Relaxed structures: Immm Rb2PtS2(001) on Ia-3 Gd2O3(110)

6 cells of Rb2PtS2(001) on 2 of Gd2O3(110), with [100] along [001]; the film is strained by +4.3% and −1.9% in the plane and −0.9% along its normal. The learned potential PET-MAD placed the film on the substrate, for up to three pairs of terminations. DFT then relaxed up to 6 Å on each side of the interface, with the rest of the substrate held and the rest of the film rigid, and the same atoms of each slab alone.

The interface (80 Gd, 120 O, 30 Pt, 60 Rb and 60 S atoms), relaxed in r2SCAN+rVV10:
350
Lattice="6.1873 8.7502 0 -12.3746 8.7502 0 0 0 56" pbc="T T F"
O 0.876 4.303 7.068
O -8.52 11.083 7.134
O 0.761 11.083 7.134
O -2.218 13.053 7.068
O -2.565 5.975 7.299
O -6.801 7.079 7.347
O 2.48 7.079 7.347
Gd -8.03 8.959 7.267
Gd 1.25 8.959 7.267
O -5.659 14.725 7.299
Gd 1.564 2.264 7.442
Gd -1.53 11.014 7.442
Gd -4.621 6.597 7.457
Gd 4.66 6.597 7.457
O -0.645 2.017 7.639
Gd -1.237 4.229 7.604
O -3.738 10.767 7.639
Gd -4.33 12.979 7.604
O -10.089 8.773 7.668
O -0.808 8.773 7.668
Gd -7.53 5.41 8.761
Gd 1.751 5.41 8.761
O -5.194 5.288 9.038
O -3.969 7.934 8.975
O 5.312 7.934 8.975
O -7.052 9.601 9.05
O 2.229 9.601 9.05
O -8.288 14.038 9.038
Gd -1.749 7.345 9.051
Gd -7.906 11.785 9.143
Gd 1.375 11.785 9.143
Gd -4.843 16.096 9.051
O 2.132 3.162 9.342
O -2.598 3.417 9.273
O -0.466 5.474 9.286
O -0.961 11.912 9.342
O -5.691 12.168 9.273
O -3.559 14.224 9.286
Gd -1.718 1.28 9.374
Gd -4.812 10.03 9.374
O -10.02 8.64 10.686
O -0.739 8.64 10.686
O -7.184 6.539 10.766
O 2.097 6.539 10.766
Gd -4.848 6.729 10.811
Gd 4.433 6.729 10.811
O -0.471 2.337 10.944
O -3.565 11.087 10.944
Gd -1.538 4.38 11.025
Gd -7.742 8.751 11.037
Gd 1.539 8.751 11.037
Gd -4.632 13.13 11.025
O -2.618 6.421 11.085
O -5.712 15.171 11.085
O -5.444 8.827 11.343
O 3.837 8.827 11.343
Gd -10.624 10.786 11.251
Gd -1.343 10.786 11.251
O -8.28 10.966 11.26
O 1.001 10.966 11.26
Gd -10.634 7.519 12.625
Gd -1.353 7.519 12.625
O -2.605 3.268 12.696
O -5.177 5.64 12.709
O -5.699 12.018 12.696
O -8.271 14.39 12.709
O -0.489 5.318 12.791
O -3.582 14.069 12.791
Gd -1.353 1.368 12.862
O 2.083 3.5 12.934
Gd -7.54 5.743 12.862
Gd 1.741 5.743 12.862
Gd -4.447 10.118 12.862
O -1.01 12.25 12.934
O -8.425 7.937 13.016
O 0.856 7.937 13.016
O -11.519 9.571 13.029
O -2.238 9.571 13.029
Gd -4.835 3.418 13.1
Gd -7.928 12.169 13.1
O -5.331 8.743 14.438
O 3.95 8.743 14.438
Gd -1.741 4.512 14.519
O -2.355 6.801 14.532
Gd -4.835 13.262 14.519
O -5.448 15.552 14.532
O -8.542 10.623 14.662
O 0.739 10.623 14.662
Gd 1.547 2.188 14.757
Gd -4.641 6.563 14.757
Gd 4.641 6.563 14.757
Gd -1.547 10.938 14.757
O -0.739 2.502 14.851
O -3.833 11.252 14.851
O -6.926 6.324 14.982
O 2.355 6.324 14.982
Gd -7.54 8.613 14.995
Gd 1.741 8.613 14.995
O -3.95 4.383 15.076
O -7.043 13.133 15.076
Gd -1.353 0.957 16.414
Gd -4.447 9.707 16.414
O 2.238 3.554 16.485
O -0.856 5.189 16.498
O -0.856 12.304 16.485
O -3.95 13.939 16.498
O -11.365 9.626 16.58
O -2.084 9.626 16.58
Gd -1.741 7.382 16.651
O -8.792 7.807 16.723
O 0.489 7.807 16.723
Gd -7.928 11.757 16.651
Gd 1.353 11.757 16.651
Gd -4.835 16.132 16.651
O -4.104 7.485 16.805
O 5.177 7.485 16.805
O -6.676 9.857 16.817
O 2.605 9.857 16.817
Gd -7.928 5.606 16.889
Gd 1.353 5.606 16.889
O -3.833 4.3 18.227
O -6.926 13.05 18.227
O -1.01 2.14 18.321
Gd 1.353 2.325 18.308
O -4.104 10.891 18.321
Gd -1.741 11.075 18.308
Gd -1.547 4.375 18.546
O -6.676 6.7 18.451
O 2.605 6.7 18.451
Gd -7.734 8.75 18.546
Gd 1.547 8.75 18.546
Gd -4.641 13.125 18.546
O -8.792 10.8 18.64
O 0.489 10.8 18.64
Gd -4.447 6.426 18.783
O -2.084 6.61 18.771
Gd -7.54 15.176 18.783
O -5.177 15.36 18.771
O 0.739 4.45 18.865
O -2.355 13.201 18.865
Gd -4.435 3.164 20.204
O 0.47 7.621 20.242
Gd -7.527 11.906 20.191
O -8.811 7.637 20.269
O 2.621 9.693 20.342
O -11.364 9.983 20.291
O -2.097 9.975 20.264
Gd -7.509 5.744 20.418
Gd 1.773 5.735 20.4
O -6.676 9.688 20.361
Gd -4.458 10.116 20.437
Gd -1.354 1.376 20.453
O -4.103 7.877 20.514
O 5.176 7.877 20.523
O -2.215 3.582 20.605
O -5.302 5.226 20.618
Gd -1.769 7.779 20.641
O -5.315 12.317 20.581
O -8.393 13.96 20.622
Gd -4.86 16.525 20.668
O 0.909 4.304 21.981
Gd 1.355 8.853 22.042
O 0.71 11.107 22.035
O -2.176 13.057 21.971
Gd -7.921 8.856 22.09
O -8.575 11.153 22.055
O -2.384 6.29 22.295
Gd -1.563 10.893 22.313
O -5.485 15.02 22.285
Gd -4.688 6.62 22.445
Gd 4.613 6.608 22.438
O 2.338 6.849 22.367
O -6.951 6.863 22.408
Gd -10.857 10.881 22.352
O -0.754 1.934 22.613
Gd -1.384 4.219 22.644
O -3.857 10.655 22.6
Gd -4.455 12.992 22.593
O -0.853 8.713 22.675
O -10.126 8.719 22.753
Gd 1.709 5.235 23.799
O -5.257 5.085 23.894
O 2.258 9.525 23.945
Gd -1.384 13.951 23.857
O -6.975 9.609 23.963
O -2.68 3.316 24.125
Gd -1.685 7.325 24.074
O 5.45 8.054 24.095
Gd -7.933 11.728 24.07
Gd 1.326 11.666 24.115
O -5.766 12.122 24.09
O -8.386 13.935 24.087
Gd -4.782 16.036 24.146
O -0.392 5.624 24.226
O -3.498 14.345 24.152
O -3.85 7.998 24.262
O -0.986 11.776 24.27
O 2.105 3.024 24.36
Gd 4.233 9.992 24.429
Gd -4.983 10.09 24.435
Rb 0.965 1.367 26.191
Rb 4.694 6.723 26.258
Rb -5.158 5.727 26.387
Rb -1.399 11.219 26.657
Rb 2.732 4.095 26.769
Rb -3.344 8.303 26.87
S 1.613 11.479 27.415
S -4.646 15.874 27.415
S 4.134 9.699 27.459
S -2.1 14.124 27.486
S -4.272 11.156 27.621
Pt -4.412 13.518 27.612
Pt 1.828 9.13 27.72
Pt -2.301 3.278 27.801
Pt -8.562 7.696 27.753
Pt -6.526 10.603 27.886
S -6.693 12.953 27.91
S -6.288 8.258 28.048
S -0.438 8.525 27.957
Pt -0.235 6.181 28.103
S 2.045 6.813 28.073
S -8.809 10.029 28.078
S -0.044 3.815 28.21
S -2.523 5.59 28.181
Rb -7.444 15.689 29.746
Rb 0.736 1.042 29.768
Rb -5.476 5.453 29.788
Rb -1.259 11.295 29.879
Rb 2.83 4.014 29.963
Rb -3.339 8.346 30.002
Rb 2.859 10.557 30.688
Rb -3.389 14.952 30.65
Rb -5.413 12.014 30.82
Rb -1.289 4.709 31.045
Rb 0.782 7.647 30.966
Rb -7.515 9.111 30.962
S -0.505 1.976 32.803
S -4.149 4.554 32.803
S 1.557 4.892 32.803
S -6.693 6.351 32.803
Pt -4.39 6.911 32.8
S -2.087 7.471 32.803
S 3.62 7.809 32.803
S -10.336 8.929 32.803
S -4.63 9.268 32.803
Pt -2.327 9.828 32.8
S -0.024 10.388 32.803
Pt -10.577 11.286 32.8
S -8.274 11.846 32.803
S -2.568 12.184 32.803
Pt -0.265 12.744 32.8
Pt -8.515 14.203 32.8
S -6.211 14.763 32.803
Pt -6.452 17.119 32.8
Rb -1.298 4.725 34.655
Rb 0.765 7.642 34.655
Rb -7.485 9.1 34.655
Rb 2.827 10.558 34.655
Rb -5.423 12.017 34.655
Rb -3.36 14.933 34.655
Rb 0.765 1.08 35.802
Rb 2.828 3.997 35.802
Rb -5.422 5.455 35.802
Rb 4.89 6.914 35.802
Rb -3.36 8.372 35.802
Rb -1.297 11.289 35.802
Pt -2.327 3.265 37.653
S -0.024 3.825 37.655
S -2.568 5.622 37.655
Pt -0.265 6.182 37.653
S 2.038 6.742 37.655
Pt -8.515 7.64 37.653
S -6.211 8.2 37.655
S -0.505 8.538 37.655
Pt 1.798 9.098 37.653
S 4.101 9.658 37.655
S -8.755 9.997 37.655
Pt -6.452 10.557 37.653
S -4.149 11.117 37.655
S 1.557 11.455 37.655
S -6.693 12.913 37.655
Pt -4.39 13.473 37.653
S -2.087 14.034 37.655
S -4.63 15.83 37.655
Rb 0.765 1.079 39.507
Rb 2.827 3.996 39.507
Rb -5.423 5.454 39.507
Rb 4.889 6.912 39.507
Rb -3.36 8.371 39.507
Rb -1.298 11.287 39.507
Rb -1.297 4.726 40.655
Rb 0.765 7.643 40.655
Rb -7.484 9.101 40.655
Rb 2.828 10.56 40.655
Rb -5.422 12.018 40.655
Rb -3.36 14.935 40.655
S -0.505 1.976 42.508
S -4.149 4.554 42.508
S 1.557 4.892 42.508
S -6.693 6.351 42.508
Pt -4.39 6.911 42.505
S -2.087 7.471 42.508
S 3.62 7.809 42.508
S -10.336 8.929 42.508
S -4.63 9.268 42.508
Pt -2.327 9.828 42.505
S -0.024 10.388 42.508
Pt -10.577 11.286 42.505
S -8.274 11.846 42.508
S -2.568 12.184 42.508
Pt -0.265 12.744 42.505
Pt -8.515 14.203 42.505
S -6.211 14.763 42.508
Pt -6.452 17.119 42.505
Rb -1.298 4.723 44.389
Rb 0.764 7.64 44.389
Rb -7.486 9.098 44.389
Rb 2.826 10.557 44.389
Rb -5.423 12.015 44.389
Rb -3.361 14.932 44.389
Rb 0.761 1.081 45.459
Rb 2.823 3.998 45.459
Rb -5.427 5.456 45.459
Rb 4.885 6.914 45.459
Rb -3.364 8.373 45.459
Rb -1.302 11.289 45.459
Pt -2.326 3.264 47.414
S -0.024 3.824 47.42
S -2.564 5.62 47.414
Pt -0.264 6.181 47.414
S 2.038 6.741 47.42
Pt -8.513 7.639 47.414
S -6.212 8.199 47.42
S -0.502 8.536 47.414
Pt 1.799 9.097 47.414
S 4.101 9.658 47.42
S -8.751 9.995 47.414
Pt -6.451 10.556 47.414
S -4.149 11.116 47.42
S 1.561 11.453 47.414
S -6.689 12.911 47.414
Pt -4.388 13.473 47.414
S -2.087 14.033 47.42
S -4.627 15.828 47.414
Rb -5.412 5.452 49.026
Rb -3.349 8.369 49.026
Rb -11.599 9.828 49.026
Rb -1.287 11.286 49.026
Rb -9.537 12.744 49.026
Rb -7.474 15.661 49.026

The strained slab of Immm Rb2PtS2(001) alone (30 Pt, 60 Rb and 60 S atoms), relaxed in r2SCAN+rVV10:
150
Lattice="6.1873 8.7502 0 -12.3746 8.7502 0 0 0 35.84" pbc="T T F"
Rb -5.408 5.45 6.588
Rb -3.345 8.367 6.586
Rb -11.595 9.825 6.589
Rb -1.283 11.284 6.588
Rb -9.533 12.742 6.586
Rb -7.471 15.661 6.588
Pt -2.316 3.263 8.14
Pt -0.254 6.18 8.138
Pt -8.504 7.638 8.14
Pt 1.808 9.097 8.139
Pt -6.441 10.555 8.138
Pt -4.379 13.472 8.139
S -0.014 3.823 8.153
S -2.556 5.62 8.155
S 2.048 6.74 8.153
S -6.202 8.198 8.153
S -0.494 8.537 8.156
S 4.11 9.657 8.155
S -8.743 9.995 8.155
S -4.139 11.115 8.153
S 1.569 11.454 8.158
S -6.681 12.912 8.155
S -2.077 14.031 8.155
S -4.619 15.829 8.158
Rb -5.412 5.452 10.113
Rb -3.351 8.368 10.113
Rb -11.599 9.828 10.113
Rb -1.284 11.283 10.113
Rb -9.537 12.744 10.112
Rb -7.471 15.656 10.113
Rb -1.29 4.721 11.152
Rb 0.776 7.636 11.152
Rb -7.477 9.096 11.152
Rb 2.839 10.551 11.154
Rb -5.411 12.011 11.152
Rb -3.348 14.926 11.154
S -0.497 1.971 13.061
S -4.14 4.55 13.061
S 1.566 4.888 13.061
S -6.684 6.346 13.061
Pt -4.381 6.906 13.059
S -2.078 7.466 13.061
S 3.628 7.805 13.061
S -10.328 8.925 13.061
S -4.622 9.263 13.061
Pt -2.319 9.823 13.059
S -0.016 10.383 13.061
Pt -10.569 11.281 13.059
S -8.265 11.842 13.061
S -2.559 12.18 13.061
Pt -0.256 12.74 13.059
Pt -8.506 14.198 13.059
S -6.203 14.758 13.061
Pt -6.444 17.115 13.059
Rb -1.289 4.72 14.913
Rb 0.773 7.637 14.913
Rb -7.477 9.095 14.913
Rb 2.836 10.554 14.913
Rb -5.414 12.012 14.913
Rb -3.352 14.929 14.913
Rb -5.413 5.451 16.06
Rb -3.351 8.367 16.06
Rb -11.601 9.826 16.06
Rb -1.289 11.284 16.06
Rb -9.538 12.743 16.06
Rb -7.476 15.659 16.06
Pt -2.319 3.26 17.911
S -0.016 3.821 17.914
S -2.559 5.617 17.913
Pt -0.256 6.177 17.911
S 2.047 6.737 17.914
Pt -8.506 7.636 17.911
S -6.203 8.196 17.914
S -0.497 8.534 17.913
Pt 1.806 9.094 17.911
S 4.109 9.654 17.914
S -8.747 9.992 17.913
Pt -6.444 10.552 17.911
S -4.14 11.112 17.914
S 1.566 11.45 17.913
S -6.684 12.909 17.913
Pt -4.381 13.469 17.911
S -2.078 14.029 17.914
S -4.622 15.826 17.913
Rb -5.414 5.449 19.765
Rb -3.352 8.366 19.765
Rb -11.602 9.825 19.765
Rb -1.289 11.283 19.765
Rb -9.539 12.741 19.765
Rb -7.477 15.658 19.765
Rb -1.289 4.722 20.913
Rb 0.774 7.638 20.913
Rb -7.476 9.097 20.913
Rb 2.836 10.555 20.913
Rb -5.413 12.013 20.913
Rb -3.351 14.93 20.913
S -0.497 1.971 22.766
S -4.14 4.55 22.766
S 1.566 4.888 22.766
S -6.684 6.346 22.766
Pt -4.381 6.906 22.763
S -2.078 7.466 22.766
S 3.628 7.805 22.766
S -10.328 8.925 22.766
S -4.622 9.263 22.766
Pt -2.319 9.823 22.763
S -0.016 10.383 22.766
Pt -10.569 11.281 22.763
S -8.265 11.842 22.766
S -2.559 12.18 22.766
Pt -0.256 12.74 22.763
Pt -8.506 14.198 22.763
S -6.203 14.758 22.766
Pt -6.444 17.115 22.763
Rb -1.29 4.719 24.647
Rb 0.772 7.635 24.647
Rb -7.477 9.094 24.647
Rb 2.835 10.552 24.647
Rb -5.415 12.011 24.647
Rb -3.353 14.927 24.647
Rb -5.418 5.452 25.717
Rb -3.356 8.368 25.717
Rb -11.606 9.827 25.717
Rb -1.293 11.285 25.717
Rb -9.543 12.743 25.717
Rb -7.481 15.66 25.717
Pt -2.318 3.259 27.673
S -0.016 3.82 27.678
S -2.556 5.615 27.672
Pt -0.255 6.176 27.673
S 2.047 6.736 27.678
Pt -8.505 7.635 27.673
S -6.203 8.195 27.678
S -0.493 8.532 27.672
Pt 1.807 9.093 27.673
S 4.109 9.653 27.678
S -8.743 9.99 27.672
Pt -6.442 10.551 27.673
S -4.141 11.111 27.678
S 1.569 11.448 27.672
S -6.681 12.907 27.672
Pt -4.38 13.468 27.673
S -2.078 14.028 27.678
S -4.618 15.824 27.672
Rb -5.403 5.448 29.285
Rb -3.341 8.365 29.285
Rb -11.591 9.823 29.285
Rb -1.278 11.281 29.285
Rb -9.528 12.74 29.285
Rb -7.466 15.657 29.285

The interface (80 Gd, 120 O, 30 Pt, 60 Rb and 60 S atoms), relaxed in r2SCAN+rVV10:
350
Lattice="6.1873 8.7502 0 -12.3746 8.7502 0 0 0 56" pbc="T T F"
O -7.148 9.618 7.112
O 2.133 9.618 7.112
O -5.309 5.198 7.23
Gd 1.771 5.185 7.184
O -3.78 8.121 7.151
O 5.501 8.121 7.151
O -8.402 13.948 7.23
Gd -1.323 13.935 7.184
O -0.416 5.6 7.342
O -3.51 14.35 7.342
Gd -1.784 7.336 7.382
Gd -7.927 11.725 7.378
Gd 1.354 11.725 7.378
Gd -4.878 16.086 7.382
O 2.098 3.131 7.456
O -2.712 3.303 7.518
Gd -4.987 9.948 7.534
Gd 4.294 9.948 7.534
O -0.996 11.882 7.456
O -5.806 12.053 7.518
Gd -4.83 6.703 8.731
Gd 4.451 6.703 8.731
O -10.045 8.646 8.71
O -0.764 8.646 8.71
O -7.197 6.516 8.852
O 2.084 6.516 8.852
O -0.491 2.303 9.004
Gd -1.507 4.33 8.968
Gd -7.763 8.736 9.032
Gd 1.518 8.736 9.032
O -3.585 11.053 9.004
Gd -4.601 13.081 8.968
O -2.595 6.398 9.139
O -5.688 15.149 9.139
Gd -10.669 10.774 9.312
Gd -1.388 10.774 9.312
O -5.512 8.861 9.377
O 3.769 8.861 9.377
O -8.318 10.929 9.379
O 0.962 10.929 9.379
Gd -1.333 7.495 10.734
Gd -4.427 16.245 10.734
O -2.601 3.291 10.775
O -5.173 5.671 10.752
O -5.694 12.041 10.775
O -8.266 14.421 10.752
Gd -1.362 1.392 10.94
O -0.475 5.331 10.864
Gd -7.538 5.739 10.949
Gd 1.743 5.739 10.949
Gd -4.455 10.142 10.94
O -3.569 14.081 10.864
O 2.074 3.515 11.011
O -1.02 12.266 11.011
O -8.447 7.917 11.097
O 0.834 7.917 11.097
O -11.51 9.545 11.112
O -2.229 9.545 11.112
Gd -4.825 3.442 11.171
Gd -7.919 12.193 11.171
Gd -1.741 4.512 12.543
O -5.331 8.743 12.461
O 3.95 8.743 12.461
Gd -4.835 13.262 12.543
O -2.355 6.801 12.555
O -5.448 15.552 12.555
O -8.542 10.623 12.686
O 0.739 10.623 12.686
Gd 1.547 2.188 12.78
Gd -4.641 6.563 12.78
Gd 4.641 6.563 12.78
Gd -1.547 10.938 12.78
O -0.739 2.502 12.874
O -3.833 11.252 12.874
O -6.926 6.324 13.005
O 2.355 6.324 13.005
Gd -7.54 8.613 13.018
Gd 1.741 8.613 13.018
O -3.95 4.383 13.1
O -7.043 13.133 13.1
Gd -1.353 0.957 14.437
Gd -4.447 9.707 14.437
O 2.238 3.554 14.508
O -0.856 5.189 14.521
O -0.856 12.304 14.508
O -3.95 13.939 14.521
O -11.365 9.626 14.603
O -2.084 9.626 14.603
Gd -1.741 7.382 14.675
O -8.792 7.807 14.746
O 0.489 7.807 14.746
Gd -7.928 11.757 14.675
Gd 1.353 11.757 14.675
Gd -4.835 16.132 14.675
O -4.104 7.485 14.828
O 5.177 7.485 14.828
O -6.676 9.857 14.841
O 2.605 9.857 14.841
Gd -7.928 5.606 14.912
Gd 1.353 5.606 14.912
O -3.833 4.3 16.25
O -6.926 13.05 16.25
O -1.01 2.14 16.344
Gd 1.353 2.325 16.331
O -4.104 10.891 16.344
Gd -1.741 11.075 16.331
O -6.676 6.7 16.475
O 2.605 6.7 16.475
Gd -1.547 4.375 16.569
Gd -7.734 8.75 16.569
Gd 1.547 8.75 16.569
Gd -4.641 13.125 16.569
O -8.792 10.8 16.663
O 0.489 10.8 16.663
Gd -4.447 6.426 16.807
O -2.084 6.61 16.794
Gd -7.54 15.176 16.807
O -5.177 15.36 16.794
O 0.739 4.45 16.888
O -2.355 13.201 16.888
Gd -4.447 3.144 18.226
Gd -7.54 11.894 18.226
O -8.792 7.643 18.297
O 0.489 7.643 18.297
O -11.364 10.015 18.31
O -2.083 10.015 18.31
O -6.676 9.694 18.392
O 2.605 9.693 18.392
Gd -1.353 1.368 18.463
Gd -7.54 5.743 18.463
Gd 1.741 5.743 18.463
O -4.104 7.875 18.535
O 5.177 7.875 18.535
Gd -4.447 10.118 18.463
O -2.238 3.562 18.617
O -5.331 5.196 18.63
O -5.331 12.312 18.617
O -8.425 13.946 18.63
Gd -11.022 7.794 18.701
Gd -1.741 7.794 18.701
O 0.851 4.362 20.039
Gd -7.942 8.884 20.101
Gd 1.35 8.895 20.119
O -8.563 11.164 20.11
O 0.723 11.174 20.114
O -2.246 13.131 20.062
O -2.361 6.241 20.271
Gd -4.652 6.57 20.326
Gd 4.642 6.583 20.35
O -5.442 14.996 20.29
O 2.349 6.88 20.439
Gd -10.836 10.908 20.371
Gd -1.547 10.928 20.372
O -6.947 6.874 20.462
O -0.745 1.953 20.598
Gd -1.337 4.229 20.561
O -3.835 10.707 20.595
Gd -4.433 12.988 20.594
O -10.145 8.74 20.661
O -0.867 8.746 20.657
Gd 1.764 5.34 22.017
O -6.989 9.578 22.047
Gd -7.542 5.333 22.064
O -5.205 5.264 22.116
O -3.974 7.947 22.074
O 5.307 7.943 22.098
O 2.282 9.614 22.067
O -8.292 14.004 22.13
Gd -7.925 11.777 22.217
Gd 1.351 11.775 22.247
Gd -1.756 7.38 22.298
Gd -4.852 16.119 22.342
O 2.096 3.085 22.433
O -2.564 3.446 22.363
O -0.5 5.454 22.436
O -0.995 11.854 22.424
O -5.686 12.175 22.36
O -3.6 14.178 22.521
Gd -1.662 1.266 22.624
Gd -4.748 10.031 22.593
O -9.99 8.799 23.701
O -0.724 8.762 23.678
O 2.071 6.574 23.829
Gd 4.426 6.743 23.838
Gd -4.831 6.76 23.757
Gd -1.59 4.444 23.985
O -7.168 6.521 23.982
Gd -7.702 8.806 23.958
Gd 1.556 8.805 24.028
O -5.849 14.997 24.041
O -2.759 6.236 24.063
O -3.452 11.249 24.073
Gd -4.79 13.148 24.077
O -0.358 2.502 24.19
O -8.24 10.972 24.241
O 3.772 8.794 24.313
O 0.983 10.993 24.266
O -5.484 8.807 24.381
Gd -1.204 10.696 24.354
Gd -10.426 10.762 24.358
Rb -2.046 13.637 26.034
Rb 1.706 5.886 26.32
Rb -4.38 10.182 26.366
Rb -6.306 7.433 26.702
Rb 4.079 9.103 26.737
Rb -0.318 3.012 26.814
S -5.086 13.14 27.308
S -7.625 14.869 27.316
S 1.042 8.779 27.403
S -1.437 10.597 27.413
Pt -7.38 12.531 27.534
S -9.669 11.923 27.624
Pt -1.24 8.226 27.697
Pt -5.345 15.454 27.701
Pt 0.832 11.117 27.781
Pt -9.443 9.59 27.891
S -7.163 10.202 27.907
S -1.033 5.886 27.955
S -5.612 4.689 28.093
Pt -3.318 5.299 28.065
S -9.251 7.238 28.062
S -3.5 7.654 28.09
S -11.717 9.033 28.086
S -3.108 2.954 28.173
Rb 1.875 6.013 29.74
Rb -2.294 13.232 29.715
Rb -4.331 10.4 29.767
Rb -6.396 7.449 29.928
Rb 3.896 8.9 29.91
Rb -0.216 3.111 29.969
Rb -6.373 13.995 30.595
Rb -0.229 9.65 30.67
Rb -8.477 11.106 30.814
Rb -4.383 3.825 31.004
Rb -2.265 6.727 30.955
Rb -10.5 8.145 30.964
Pt -1.251 1.614 32.778
S 1.052 2.174 32.78
S -1.492 3.971 32.78
Pt 0.811 4.531 32.778
S 3.114 5.091 32.78
Pt -7.439 5.989 32.778
S -5.135 6.549 32.78
S 0.571 6.887 32.78
Pt 2.873 7.447 32.778
S 5.177 8.008 32.78
S -7.679 8.346 32.78
Pt -5.376 8.906 32.778
S -3.073 9.466 32.78
S 2.633 9.804 32.78
S -5.617 11.262 32.78
Pt -3.314 11.822 32.778
S -1.011 12.383 32.78
S -3.554 14.179 32.78
Rb -4.347 3.803 34.632
Rb -2.285 6.72 34.632
Rb -10.534 8.178 34.632
Rb -0.222 9.636 34.632
Rb -8.472 11.095 34.632
Rb -6.409 14.012 34.632
Rb -0.221 3.075 35.779
Rb 1.841 5.992 35.779
Rb -6.409 7.45 35.779
Rb 3.904 8.909 35.779
Rb -4.346 10.367 35.779
Rb -2.284 13.284 35.779
S -3.073 2.903 37.633
S -5.617 4.7 37.632
Pt -3.314 5.26 37.63
S -1.011 5.82 37.633
S -9.26 7.278 37.633
S -3.554 7.617 37.632
Pt -1.251 8.177 37.63
S 1.052 8.737 37.633
S -11.804 9.075 37.632
Pt -9.501 9.635 37.63
S -7.198 10.195 37.633
S -1.492 10.533 37.632
Pt 0.811 11.093 37.63
S -9.742 11.992 37.632
Pt -7.439 12.552 37.63
S -5.135 13.112 37.633
S -7.679 14.908 37.632
Pt -5.376 15.468 37.63
Rb -0.222 3.074 39.484
Rb 1.84 5.991 39.484
Rb -6.409 7.449 39.484
Rb 3.903 8.907 39.484
Rb -4.347 10.366 39.484
Rb -2.284 13.282 39.484
Rb -4.346 3.804 40.632
Rb -2.284 6.721 40.632
Rb -10.533 8.179 40.632
Rb -0.221 9.638 40.632
Rb -8.471 11.096 40.632
Rb -6.409 14.013 40.632
Pt -1.251 1.614 42.482
S 1.052 2.174 42.485
S -1.492 3.971 42.485
Pt 0.811 4.531 42.482
S 3.114 5.091 42.485
Pt -7.439 5.989 42.482
S -5.135 6.549 42.485
S 0.571 6.887 42.485
Pt 2.873 7.447 42.482
S 5.177 8.008 42.485
S -7.679 8.346 42.485
Pt -5.376 8.906 42.482
S -3.073 9.466 42.485
S 2.633 9.804 42.485
S -5.617 11.262 42.485
Pt -3.314 11.822 42.482
S -1.011 12.383 42.485
S -3.554 14.179 42.485
Rb -4.348 3.801 44.366
Rb -2.285 6.718 44.366
Rb -10.535 8.177 44.366
Rb -0.223 9.635 44.366
Rb -8.472 11.093 44.366
Rb -6.41 14.01 44.366
Rb -0.226 3.076 45.436
Rb 1.837 5.993 45.436
Rb -6.413 7.451 45.436
Rb 3.899 8.909 45.436
Rb -4.351 10.368 45.436
Rb -2.288 13.284 45.436
S -3.073 2.902 47.397
S -5.613 4.698 47.391
Pt -3.312 5.259 47.392
S -1.011 5.819 47.397
S -9.261 7.277 47.397
S -3.551 7.614 47.391
Pt -1.25 8.176 47.392
S 1.052 8.736 47.397
S -11.8 9.073 47.391
Pt -9.5 9.634 47.392
S -7.198 10.194 47.397
S -1.488 10.531 47.391
Pt 0.812 11.092 47.392
S -9.738 11.99 47.391
Pt -7.437 12.551 47.392
S -5.136 13.111 47.397
S -7.676 14.906 47.391
Pt -5.375 15.467 47.392
Rb -0.211 3.072 49.004
Rb 1.851 5.989 49.004
Rb -6.398 7.447 49.004
Rb 3.914 8.906 49.004
Rb -4.336 10.364 49.004
Rb -2.274 13.281 49.004
